Relaxed structures: P63mc InN(10-10) on I-42m Ag2ZnSnS4(001)

3 cells of InN(10-10) on 2 of Ag2ZnSnS4(001), with [0001] along [100]; the film is strained by +2.6% and −4.8% in the plane and +0.8% along its normal. The learned potential PET-MAD placed the film on the substrate, for up to three pairs of terminations. DFT then relaxed up to 6 Å on each side of the interface, with the rest of the substrate held and the rest of the film rigid, and the same atoms of each slab alone.

The interface (16 Ag, 48 In, 48 N, 32 S, 8 Sn and 8 Zn atoms), relaxed in r2SCAN+rVV10:
160
Lattice="5.4507 0 0 0 10.9014 0 0 0 60.48" pbc="T T F"
Ag 2.716 0.005 6.741
Ag 2.716 5.455 6.741
S 4.308 3.839 7.148
S 4.308 9.29 7.148
S 1.13 1.625 7.152
S 1.13 7.076 7.152
Zn 2.724 2.728 8.539
Zn 2.724 8.179 8.539
Sn 5.448 0.004 8.598
Sn 5.448 5.455 8.598
S 4.025 1.396 9.988
S 1.421 4.066 9.987
S 4.025 6.847 9.988
S 1.421 9.516 9.987
Ag 2.725 0 11.629
Ag 0 2.725 11.629
Ag 2.725 5.451 11.629
Ag 0 8.176 11.629
S 1.328 1.328 13.268
S 4.122 4.122 13.268
S 1.328 6.779 13.268
S 4.122 9.573 13.268
Zn 0 0 14.667
Sn 2.725 2.725 14.667
Zn 0 5.451 14.667
Sn 2.725 8.176 14.667
S 4.122 1.328 16.066
S 1.328 4.122 16.066
S 4.122 6.779 16.066
S 1.328 9.573 16.066
Ag 2.725 0 17.705
Ag 0 2.725 17.705
Ag 2.725 5.451 17.705
Ag 0 8.176 17.705
S 1.397 1.397 19.344
S 4.054 4.054 19.344
S 1.397 6.848 19.344
S 4.054 9.504 19.344
Sn 0 0 20.743
Zn 2.725 2.725 20.743
Sn 0 5.451 20.743
Zn 2.725 8.176 20.743
S 4.054 1.397 22.141
S 1.397 4.054 22.141
S 4.054 6.848 22.141
S 1.397 9.504 22.141
Ag 2.725 0 23.781
Ag 0 2.725 23.781
Ag 2.725 5.451 23.781
Ag 0 8.176 23.781
S 1.28 1.296 25.425
S 4.148 4.123 25.416
S 1.278 6.763 25.42
S 4.157 9.564 25.443
Sn 2.687 2.734 26.755
Sn 2.683 8.19 26.785
Zn 5.446 5.421 26.879
Zn 0 10.877 26.912
S 1.487 4.225 28.185
S 3.914 1.232 28.251
S 3.869 6.635 28.286
S 1.482 9.651 28.252
Ag 0.432 7.659 29.233
Ag 5.336 2.687 29.462
In 3.122 6.745 31.029
In 3.102 3.077 31.148
N 1.034 6.772 31.175
N 0.945 10.408 31.196
In 3.018 10.399 31.202
N 1.005 3.081 31.257
N 3.726 4.938 32.025
N 3.724 8.551 32.034
In 0.435 4.957 32.071
In 0.431 8.592 32.126
In 0.407 1.258 32.203
N 3.704 1.283 32.155
In 3.126 4.938 34.145
In 3.113 1.292 34.239
N 0.975 4.937 34.181
In 3.124 8.545 34.157
N 0.977 8.553 34.225
N 0.971 1.298 34.287
In 0.405 3.137 35.205
N 3.698 3.135 35.186
In 0.41 6.737 35.201
N 3.702 6.738 35.179
In 0.404 10.362 35.214
N 3.699 10.352 35.189
N 0.979 3.111 37.277
In 3.132 3.108 37.273
N 0.979 6.745 37.277
In 3.132 6.742 37.273
N 0.979 10.379 37.277
In 3.132 10.376 37.273
In 0.406 1.293 38.292
N 3.704 1.294 38.287
In 0.406 4.927 38.292
N 3.704 4.927 38.287
In 0.406 8.56 38.292
N 3.704 8.561 38.287
N 0.979 1.294 40.369
In 3.132 1.291 40.365
N 0.979 4.928 40.369
In 3.132 4.925 40.365
N 0.979 8.562 40.369
In 3.132 8.559 40.365
In 0.406 3.11 41.384
N 3.704 3.11 41.379
In 0.406 6.744 41.384
N 3.704 6.744 41.379
In 0.406 10.377 41.384
N 3.704 10.378 41.379
N 0.979 3.111 43.461
In 3.132 3.108 43.457
N 0.979 6.745 43.461
In 3.132 6.742 43.457
N 0.979 10.379 43.461
In 3.132 10.376 43.457
In 0.406 1.293 44.476
N 3.704 1.294 44.471
In 0.406 4.927 44.476
N 3.704 4.927 44.471
In 0.406 8.56 44.476
N 3.704 8.561 44.471
In 3.132 1.291 46.549
In 3.132 4.925 46.549
In 3.132 8.559 46.549
N 0.979 1.294 46.553
N 0.979 4.928 46.553
N 0.979 8.562 46.553
In 0.406 3.11 47.568
N 3.704 3.11 47.562
In 0.406 6.744 47.568
N 3.704 6.744 47.562
In 0.406 10.377 47.568
N 3.704 10.378 47.562
N 0.989 3.108 49.644
In 3.145 3.107 49.649
N 0.989 6.742 49.644
In 3.145 6.741 49.649
N 0.989 10.375 49.644
In 3.145 10.374 49.649
In 0.393 1.29 50.602
In 0.393 4.924 50.602
In 0.393 8.558 50.602
N 3.698 1.291 50.655
N 3.698 4.924 50.655
N 3.698 8.558 50.655
N 1.008 1.288 52.718
N 1.008 4.922 52.718
N 1.008 8.556 52.718
In 3.149 1.288 52.794
In 3.149 4.921 52.794
In 3.149 8.555 52.794
In 0.256 3.105 53.482
In 0.256 6.738 53.482
In 0.256 10.372 53.482
N 3.68 3.104 53.74
N 3.68 6.738 53.74
N 3.68 10.372 53.74

The strained slab of P63mc InN(10-10) alone (48 In and 48 N atoms), relaxed in r2SCAN+rVV10:
96
Lattice="5.4507 0 0 0 10.9014 0 0 0 35.84" pbc="T T F"
N 0.953 3.102 6.607
N 0.953 6.736 6.607
N 0.953 10.37 6.607
In 2.993 3.102 6.83
In 2.993 6.736 6.83
In 2.993 10.37 6.83
In 0.427 1.285 7.546
In 0.427 4.919 7.546
In 0.427 8.553 7.546
N 3.736 1.285 7.622
N 3.736 4.919 7.622
N 3.736 8.553 7.622
N 0.976 1.287 9.69
In 3.123 1.287 9.728
N 0.976 4.921 9.69
In 3.123 4.92 9.728
N 0.976 8.555 9.69
In 3.123 8.554 9.728
In 0.423 3.104 10.689
N 3.716 3.104 10.698
In 0.423 6.738 10.689
N 3.716 6.737 10.698
In 0.423 10.372 10.689
N 3.716 10.371 10.698
N 0.983 3.108 12.777
In 3.135 3.105 12.773
N 0.983 6.741 12.777
In 3.135 6.739 12.773
N 0.983 10.375 12.777
In 3.135 10.372 12.773
In 0.41 1.289 13.792
N 3.708 1.29 13.787
In 0.41 4.923 13.792
N 3.708 4.924 13.787
In 0.41 8.557 13.792
N 3.708 8.557 13.787
N 0.983 1.291 15.869
In 3.135 1.288 15.865
N 0.983 4.925 15.869
In 3.135 4.922 15.865
N 0.983 8.558 15.869
In 3.135 8.555 15.865
In 0.41 3.106 16.884
N 3.708 3.107 16.879
In 0.41 6.74 16.884
N 3.708 6.74 16.879
In 0.41 10.374 16.884
N 3.708 10.374 16.879
N 0.983 3.108 18.961
In 3.135 3.105 18.957
N 0.983 6.741 18.961
In 3.135 6.739 18.957
N 0.983 10.375 18.961
In 3.135 10.372 18.957
In 0.41 1.289 19.976
N 3.708 1.29 19.971
In 0.41 4.923 19.976
N 3.708 4.924 19.971
In 0.41 8.557 19.976
N 3.708 8.557 19.971
In 3.135 1.288 22.049
In 3.135 4.922 22.049
In 3.135 8.555 22.049
N 0.983 1.291 22.053
N 0.983 4.925 22.053
N 0.983 8.558 22.053
In 0.41 3.106 23.067
N 3.708 3.107 23.062
In 0.41 6.74 23.067
N 3.708 6.74 23.062
In 0.41 10.374 23.067
N 3.708 10.374 23.062
N 0.993 3.104 25.143
In 3.149 3.103 25.149
N 0.993 6.738 25.143
In 3.149 6.737 25.149
N 0.993 10.372 25.143
In 3.149 10.371 25.149
In 0.397 1.287 26.102
In 0.397 4.921 26.102
In 0.397 8.554 26.102
N 3.702 1.287 26.154
N 3.702 4.921 26.154
N 3.702 8.555 26.154
N 1.012 1.284 28.218
N 1.012 4.918 28.218
N 1.012 8.552 28.218
In 3.153 1.284 28.294
In 3.153 4.918 28.294
In 3.153 8.552 28.294
In 0.26 3.101 28.982
In 0.26 6.735 28.982
In 0.26 10.368 28.982
N 3.684 3.101 29.24
N 3.684 6.734 29.24
N 3.684 10.368 29.24
